Relaxed structures: Pm-3m ErMg(110) on R3m GeTe(11-20)

4 cells of ErMg(110) on 3 of GeTe(11-20), with [001] along [1-102]; the film is strained by +1.4% and −3.5% in the plane and −0.2% along its normal. The learned potential PET-MAD placed the film on the substrate, for up to three pairs of terminations. DFT then relaxed up to 6 Å on each side of the interface, with the rest of the substrate held and the rest of the film rigid, and the same atoms of each slab alone.

The interface (20 Er, 33 Ge, 20 Mg and 33 Te atoms), relaxed in r2SCAN+rVV10:
106
Lattice="4.6005 6.0019 0 -8.358 6.0019 0 0 0 48" pbc="T T F"
Te -0.215 2.761 6.993
Te -4.253 8.762 6.993
Te 0.066 8.762 6.993
Ge -4.338 6.07 7.263
Ge -0.019 6.07 7.263
Ge 4.301 6.07 7.263
Ge -2.24 2.937 8.874
Ge 2.08 2.937 8.874
Ge -1.959 8.939 8.874
Te -6.555 5.783 9.067
Te -2.236 5.783 9.067
Te 2.084 5.783 9.067
Ge -0.087 0.078 11.339
Te -0.178 2.795 11.26
Ge -4.125 6.08 11.339
Ge 0.194 6.08 11.339
Te -4.216 8.796 11.26
Te 0.103 8.796 11.26
Ge -2.038 2.988 13.323
Ge 2.281 2.988 13.323
Te -6.506 5.795 13.323
Te -2.186 5.795 13.323
Te 2.133 5.795 13.323
Ge -1.757 8.99 13.323
Te -0.167 2.794 15.412
Ge -4.057 5.989 15.412
Ge 0.262 5.989 15.412
Ge 4.582 5.989 15.412
Te -4.206 8.796 15.412
Te 0.114 8.796 15.412
Ge -2.038 2.988 17.5
Ge 2.281 2.988 17.5
Te -6.506 5.795 17.5
Te -2.186 5.795 17.5
Te 2.133 5.795 17.5
Ge -1.757 8.99 17.5
Te -0.167 2.794 19.588
Ge -4.057 5.989 19.588
Ge 0.262 5.989 19.588
Ge 4.582 5.989 19.588
Te -4.206 8.796 19.588
Te 0.114 8.796 19.588
Ge -2.038 2.988 21.677
Ge 2.281 2.988 21.677
Te -6.506 5.795 21.677
Te -2.186 5.795 21.677
Te 2.133 5.795 21.677
Ge -1.757 8.99 21.677
Te -0.14 2.786 23.751
Ge 4.481 5.961 23.804
Te -4.165 8.792 23.793
Te 0.16 8.788 23.829
Ge 0.128 5.947 23.909
Ge -4.038 5.978 23.858
Ge -2.151 3.047 25.719
Ge 2.2 3.032 25.76
Ge -1.84 9.07 25.816
Te -6.564 5.824 25.85
Te -2.109 5.787 25.857
Te 2.123 5.762 25.866
Te 0.16 8.973 27.916
Te -4.205 8.727 27.974
Te -0.066 2.89 28.062
Ge 0.067 0.09 28.173
Ge -4.233 5.949 28.504
Ge 2.116 5.972 28.806
Er -2.26 4.368 29.795
Er -6.291 7.365 30.001
Mg -5.654 4.253 30.242
Er 0.268 7.325 30.33
Mg -2.92 7.503 30.369
Er -4.245 10.441 30.374
Mg 0.907 4.258 30.481
Mg -1.124 1.535 30.556
Mg -3.212 2.937 32.818
Er -4.287 5.845 32.812
Mg -1.083 5.79 32.766
Mg -7.465 5.943 32.846
Mg -5.222 8.8 32.89
Er 2.218 5.859 33.016
Er -1.925 8.898 32.977
Er -0.028 2.884 33.105
Mg -1.225 1.376 35.577
Mg -5.404 4.377 35.577
Er -2.164 4.377 35.577
Mg 1.075 4.376 35.577
Er -6.343 7.378 35.577
Mg -3.103 7.378 35.577
Er 0.136 7.378 35.577
Er -4.043 10.379 35.577
Mg -3.308 2.877 38.249
Mg -7.487 5.878 38.249
Mg -1.008 5.878 38.249
Mg -5.187 8.879 38.249
Er -0.073 2.876 38.28
Er -4.252 5.877 38.28
Er 2.228 5.877 38.28
Er -1.951 8.878 38.28
Mg -1.217 1.372 40.931
Mg -5.396 4.373 40.931
Er -2.161 4.37 40.872
Mg 1.083 4.373 40.931
Er -6.34 7.371 40.872
Mg -3.096 7.374 40.931
Er 0.139 7.371 40.872
Er -4.04 10.372 40.872

The strained slab of Pm-3m ErMg(110) alone (20 Er and 20 Mg atoms), relaxed in r2SCAN+rVV10:
40
Lattice="4.6005 6.0019 0 -8.358 6.0019 0 0 0 24" pbc="T T F"
Mg -1.223 1.39 6.53
Mg -5.397 4.392 6.531
Mg 1.083 4.392 6.53
Mg -3.101 7.392 6.53
Er -2.157 4.393 6.88
Er -6.341 7.391 6.88
Er 0.138 7.391 6.88
Er -4.036 10.394 6.88
Er -0.07 2.89 9.238
Er -4.249 5.892 9.24
Er 2.231 5.892 9.239
Er -1.949 8.892 9.239
Mg -3.31 2.891 9.448
Mg -7.488 5.891 9.45
Mg -1.009 5.891 9.45
Mg -5.189 8.893 9.448
Mg -1.22 1.389 12.007
Mg -5.399 4.39 12.007
Er -2.159 4.39 12.007
Mg 1.081 4.39 12.007
Er -6.338 7.391 12.007
Mg -3.098 7.391 12.007
Er 0.141 7.391 12.007
Er -4.038 10.392 12.007
Mg -3.303 2.89 14.68
Er -0.068 2.889 14.71
Mg -7.482 5.891 14.68
Er -4.247 5.89 14.71
Mg -1.003 5.891 14.68
Er 2.232 5.89 14.71
Mg -5.182 8.892 14.68
Er -1.946 8.891 14.71
Er -2.156 4.384 17.302
Er -6.335 7.385 17.302
Er 0.144 7.385 17.302
Er -4.035 10.386 17.302
Mg -1.212 1.386 17.361
Mg -5.391 4.387 17.361
Mg 1.088 4.387 17.361
Mg -3.091 7.388 17.361
